Relaxed surfaces of Ti3O6N8B8 (P-1)

Miller indices refer to the conventional cell with roughly a = 4.4 Å, b = 5.0 Å, c = 34.9 Å, alpha = 90.0°, beta = 87.6°, gamma = 90.0°. A slab's termination, or an adsorbate's site, needn't be the most stable one. Unless it was free, the lattice is the bulk crystal's, which may come from another functional.

A (001) slab (24 B, 24 N, 18 O and 9 Ti atoms), relaxed in r2SCAN with the first 43 atoms held:
75
Lattice="4.3474 0 0 -0.028 4.9553 0 0 0 45.7888" pbc="T T F"
N 2.1 1.122 14.237
B 3.545 1.121 14.238
B 1.364 2.359 14.238
N 4.266 2.361 14.236
N 2.086 3.6 14.238
B 3.531 3.598 14.239
B 1.351 4.837 14.235
N 4.253 4.839 14.239
N 1.343 2.346 17.639
N 3.506 3.588 17.63
B 2.085 1.119 17.732
N 3.526 1.107 17.661
B 4.245 2.35 17.663
B 2.067 3.578 17.692
B 4.22 4.825 17.712
N 1.328 4.822 17.856
O 0.08 3.281 20.438
O 2.513 1.248 20.46
Ti 1.293 4.757 20.707
Ti 3.49 2.302 21.657
O 0.361 0.678 21.93
O 2.226 3.856 21.933
O 2.533 1.367 23.382
O 0.035 3.118 23.36
Ti 1.374 4.89 23.516
Ti 3.558 2.371 24.799
O 0.36 0.659 24.88
O 2.22 3.881 24.86
O 0.036 3.135 26.307
Ti 1.26 4.716 26.337
O 2.513 1.342 26.367
O 0.328 0.595 27.814
O 2.189 3.817 27.794
Ti 3.338 2.105 27.875
Ti 1.147 4.542 29.158
O 2.514 1.359 29.314
O 0.016 3.109 29.292
O 0.323 0.62 30.741
O 2.187 3.799 30.744
Ti 3.406 2.174 31.017
Ti 1.228 4.675 31.967
O 2.469 1.196 32.236
O 0.036 3.229 32.214
N 2.098 1.13 7.345
B 3.543 1.129 7.347
B 1.363 2.368 7.347
N 4.265 2.369 7.345
N 2.084 3.608 7.345
B 3.529 3.606 7.347
B 1.349 4.845 7.347
N 4.251 4.847 7.345
B 2.079 1.119 10.799
N 3.524 1.117 10.798
N 1.343 2.356 10.798
B 4.245 2.357 10.799
B 2.065 3.596 10.799
N 3.51 3.594 10.798
N 1.329 4.833 10.799
B 4.231 4.835 10.799
N 1.203 4.611 34.812
B 0.474 3.358 34.936
B 0.492 0.9 34.977
N 3.4 0.89 35.041
N 1.216 2.132 35.031
B 2.661 2.128 35.006
N 3.38 3.37 35.009
B 2.658 4.608 34.956
N 0.471 0.875 38.432
B 3.373 0.877 38.43
B 1.193 2.115 38.43
N 2.638 2.114 38.435
N 0.457 3.353 38.433
B 3.359 3.354 38.43
B 1.178 4.593 38.433
N 2.624 4.591 38.432
